Relaxed structures: Pm-3m KTaO3(110) on R-3m RbTmO2(10-11)

2 cells of KTaO3(110) on 2 of RbTmO2(10-11), with [1-1-1] along [01-1-1]; the film is strained by +4.1% and −4.8% in the plane and +1.1% along its normal. The learned potential PET-MAD placed the film on the substrate, for up to three pairs of terminations. DFT then relaxed up to 6 Å on each side of the interface, with the rest of the substrate held and the rest of the film rigid, and the same atoms of each slab alone.

The interface (14 K, 70 O, 14 Rb, 14 Ta and 14 Tm atoms), relaxed in r2SCAN+rVV10:
126
Lattice="-1.7016 6.5347 0 -6.8065 0 0 0 0 56" pbc="T T F"
Rb -6.805 4.487 7.035
O -5.164 5.757 8.702
O -1.641 5.791 8.671
Tm -1.705 0.233 9.573
Tm -5.102 0.336 9.649
O -6.834 1.65 10.351
O -3.377 1.633 10.365
Rb -1.709 3.808 10.703
Rb -5.099 3.819 10.759
O -3.4 6.05 11.657
O -6.809 6.074 11.688
Tm -6.815 0.859 12.493
Tm -3.395 0.857 12.498
O -5.106 2.119 13.307
O -1.702 2.122 13.316
Rb -6.806 4.319 14
Rb -3.403 4.319 14
O -6.806 0.015 14.655
O -3.403 0.015 14.655
Tm -5.105 1.273 15.457
Tm -1.702 1.273 15.457
O -6.806 2.532 16.26
O -3.403 2.532 16.26
Rb -5.105 4.762 16.914
Rb -1.702 4.762 16.914
O -5.105 0.458 17.569
O -1.702 0.458 17.569
Tm -6.806 1.716 18.371
Tm -3.403 1.716 18.371
O -5.105 2.975 19.173
O -1.702 2.975 19.173
Rb -6.806 5.205 19.828
Rb -3.403 5.205 19.828
O -6.806 0.901 20.482
O -3.403 0.901 20.482
Tm -5.105 2.16 21.285
Tm -1.702 2.16 21.285
O -6.806 3.418 22.087
O -3.403 3.418 22.087
Rb -5.105 5.648 22.742
Rb -1.702 5.648 22.742
O -5.11 1.336 23.366
O -1.695 1.351 23.36
Tm -3.429 2.54 24.134
Tm -6.79 2.592 24.217
O -1.698 3.896 25.033
O -5.094 3.683 25.066
Rb -3.433 6.007 25.365
O -3.215 1.693 26.204
O -6.912 1.896 26.388
Tm -1.871 3.183 26.988
Tm -4.936 2.599 27.136
Rb -6.193 5.704 27.095
O -3.709 4.24 27.538
Rb -1.103 0.206 28.193
O -3.754 1.261 28.868
O -1.303 4.653 28.851
O -6.075 2.873 29.087
Ta -7.275 3.704 30.239
O -1.661 2.175 30.341
K -3.838 3.839 30.253
O -5.871 5.535 30.409
Ta -3.188 0.609 30.52
K -6.324 0.555 30.63
O -3.514 6.332 31.656
O -4.088 1.48 31.849
O -1.487 4.669 31.828
O -6.176 3.108 31.882
O -3.851 3.925 33.233
Ta -2.659 5.374 33.189
O -6.385 0.673 33.27
Ta -5.294 2.21 33.296
K -1.783 2.21 33.252
K -6.044 5.478 33.273
O -3.674 6.366 34.624
O -4.071 1.494 34.682
O -6.201 3.106 34.714
O -1.529 4.727 34.661
K -6.441 0.648 36.1
Ta -3.037 0.649 36.1
O -1.761 2.283 36.1
Ta -7.291 3.916 36.1
K -3.888 3.916 36.1
O -6.015 5.551 36.1
O -4.101 1.465 37.524
O -6.228 3.098 37.523
O -1.549 4.732 37.524
O -3.676 6.365 37.523
O -6.441 0.65 38.948
Ta -5.164 2.283 38.947
K -1.761 2.282 38.947
O -3.888 3.917 38.948
K -6.015 5.55 38.947
Ta -2.611 5.55 38.947
O -4.101 1.464 40.371
O -6.228 3.098 40.371
O -1.548 4.731 40.371
O -3.676 6.366 40.371
K -6.441 0.648 41.795
Ta -3.037 0.649 41.795
O -1.761 2.283 41.795
Ta -7.291 3.916 41.795
K -3.888 3.916 41.795
O -6.015 5.551 41.795
O -4.101 1.465 43.219
O -6.228 3.098 43.218
O -1.549 4.732 43.219
O -3.676 6.365 43.218
K -1.714 2.347 44.539
K -5.968 5.614 44.539
O -6.483 0.634 44.617
O -3.931 3.902 44.617
Ta -5.064 2.429 44.657
Ta -2.512 5.696 44.657
O -3.879 1.33 45.816
O -1.327 4.597 45.816
O -5.949 2.786 46.336
O -3.396 6.053 46.336
Ta -2.917 0.775 47.286
O -1.605 2.139 47.339
Ta -7.171 4.042 47.286
O -5.859 5.407 47.339
K -6.258 0.599 48.311
K -3.705 3.867 48.311
O -3.805 1.224 48.794
O -1.253 4.492 48.794

The slab of R-3m RbTmO2(10-11) alone (28 O, 14 Rb and 14 Tm atoms), relaxed in r2SCAN+rVV10:
56
Lattice="-1.7016 6.5347 0 -6.8065 0 0 0 0 35.84" pbc="T T F"
Rb -6.805 4.487 6.581
O -5.164 5.757 8.249
O -1.641 5.791 8.217
Tm -1.705 0.233 9.12
Tm -5.102 0.336 9.196
O -6.834 1.65 9.898
O -3.377 1.633 9.911
Rb -1.709 3.808 10.249
Rb -5.099 3.819 10.305
O -3.4 6.05 11.204
O -6.809 6.074 11.234
Tm -6.815 0.859 12.04
Tm -3.395 0.857 12.045
O -5.106 2.119 12.853
O -1.702 2.122 12.862
Rb -6.806 4.319 13.547
Rb -3.403 4.319 13.547
O -6.806 0.015 14.201
O -3.403 0.015 14.201
Tm -5.105 1.273 15.004
Tm -1.702 1.273 15.004
O -6.806 2.532 15.806
O -3.403 2.532 15.806
Rb -5.105 4.762 16.461
Rb -1.702 4.762 16.461
O -5.105 0.458 17.115
O -1.702 0.458 17.115
Tm -6.806 1.716 17.918
Tm -3.403 1.716 17.918
O -5.105 2.975 18.72
O -1.702 2.975 18.72
Rb -6.806 5.205 19.374
Rb -3.403 5.205 19.374
O -6.806 0.901 20.029
O -3.403 0.901 20.029
Tm -5.105 2.16 20.831
Tm -1.702 2.16 20.831
O -6.806 3.418 21.634
O -3.403 3.418 21.634
Rb -5.105 5.648 22.288
Rb -1.702 5.648 22.288
O -5.105 1.346 22.931
O -1.702 1.346 22.938
Tm -6.798 2.573 23.718
Tm -3.412 2.576 23.716
O -5.11 3.879 24.545
O -1.697 3.855 24.515
Rb -3.415 6.146 25.411
Rb -6.792 6.162 25.447
O -6.781 1.784 25.835
O -3.431 1.809 25.813
Tm -1.705 3.075 26.488
Tm -5.102 3.182 26.562
O -6.866 4.143 27.43
O -3.343 4.171 27.402
Rb -1.704 5.593 28.896

The strained slab of Pm-3m KTaO3(110) alone (14 K, 42 O and 14 Ta atoms), relaxed in r2SCAN+rVV10:
70
Lattice="-1.7016 6.5347 0 -6.8065 0 0 0 0 33.6" pbc="T T F"
O -3.797 1.269 6.968
O -1.245 4.537 6.968
K -6.384 0.547 7.415
K -3.832 3.814 7.415
Ta -3.184 0.549 8.502
O -1.662 2.227 8.477
Ta -7.438 3.816 8.502
O -5.916 5.494 8.477
O -5.88 2.9 9.317
O -3.328 6.167 9.317
O -3.94 1.327 10.001
O -1.388 4.594 10.002
O -6.516 0.752 11.1
Ta -5.363 2.213 11.06
O -3.963 4.019 11.1
Ta -2.811 5.48 11.06
K -1.897 2.296 11.234
K -6.152 5.563 11.234
O -6.368 3.199 12.421
O -3.815 6.466 12.421
O -4.244 1.576 12.591
O -1.692 4.843 12.591
K -6.549 0.71 13.938
Ta -3.146 0.711 13.938
O -1.87 2.345 13.939
Ta -7.4 3.978 13.938
K -3.997 3.977 13.938
O -6.124 5.612 13.939
O -4.21 1.526 15.362
O -6.337 3.159 15.362
O -1.657 4.794 15.362
O -3.784 6.427 15.362
O -6.549 0.711 16.786
Ta -5.272 2.345 16.786
K -1.87 2.344 16.785
O -3.997 3.979 16.786
K -6.124 5.611 16.785
Ta -2.72 5.612 16.786
O -4.21 1.526 18.209
O -6.337 3.16 18.21
O -1.657 4.793 18.209
O -3.785 6.427 18.21
K -6.549 0.71 19.633
Ta -3.146 0.711 19.633
O -1.87 2.345 19.634
Ta -7.4 3.978 19.633
K -3.997 3.977 19.633
O -6.124 5.612 19.634
O -4.21 1.526 21.058
O -6.337 3.159 21.057
O -1.657 4.794 21.058
O -3.784 6.427 21.057
K -1.822 2.409 22.378
K -6.076 5.676 22.378
O -6.592 0.696 22.456
Ta -5.173 2.49 22.496
O -4.04 3.963 22.456
Ta -2.62 5.758 22.496
O -3.988 1.392 23.655
O -1.435 4.659 23.655
O -6.057 2.848 24.174
O -3.505 6.115 24.174
Ta -3.025 0.836 25.125
Ta -7.279 4.104 25.125
O -1.713 2.201 25.178
O -5.967 5.468 25.178
K -6.366 0.661 26.15
K -3.814 3.928 26.15
O -3.914 1.286 26.633
O -1.361 4.553 26.633
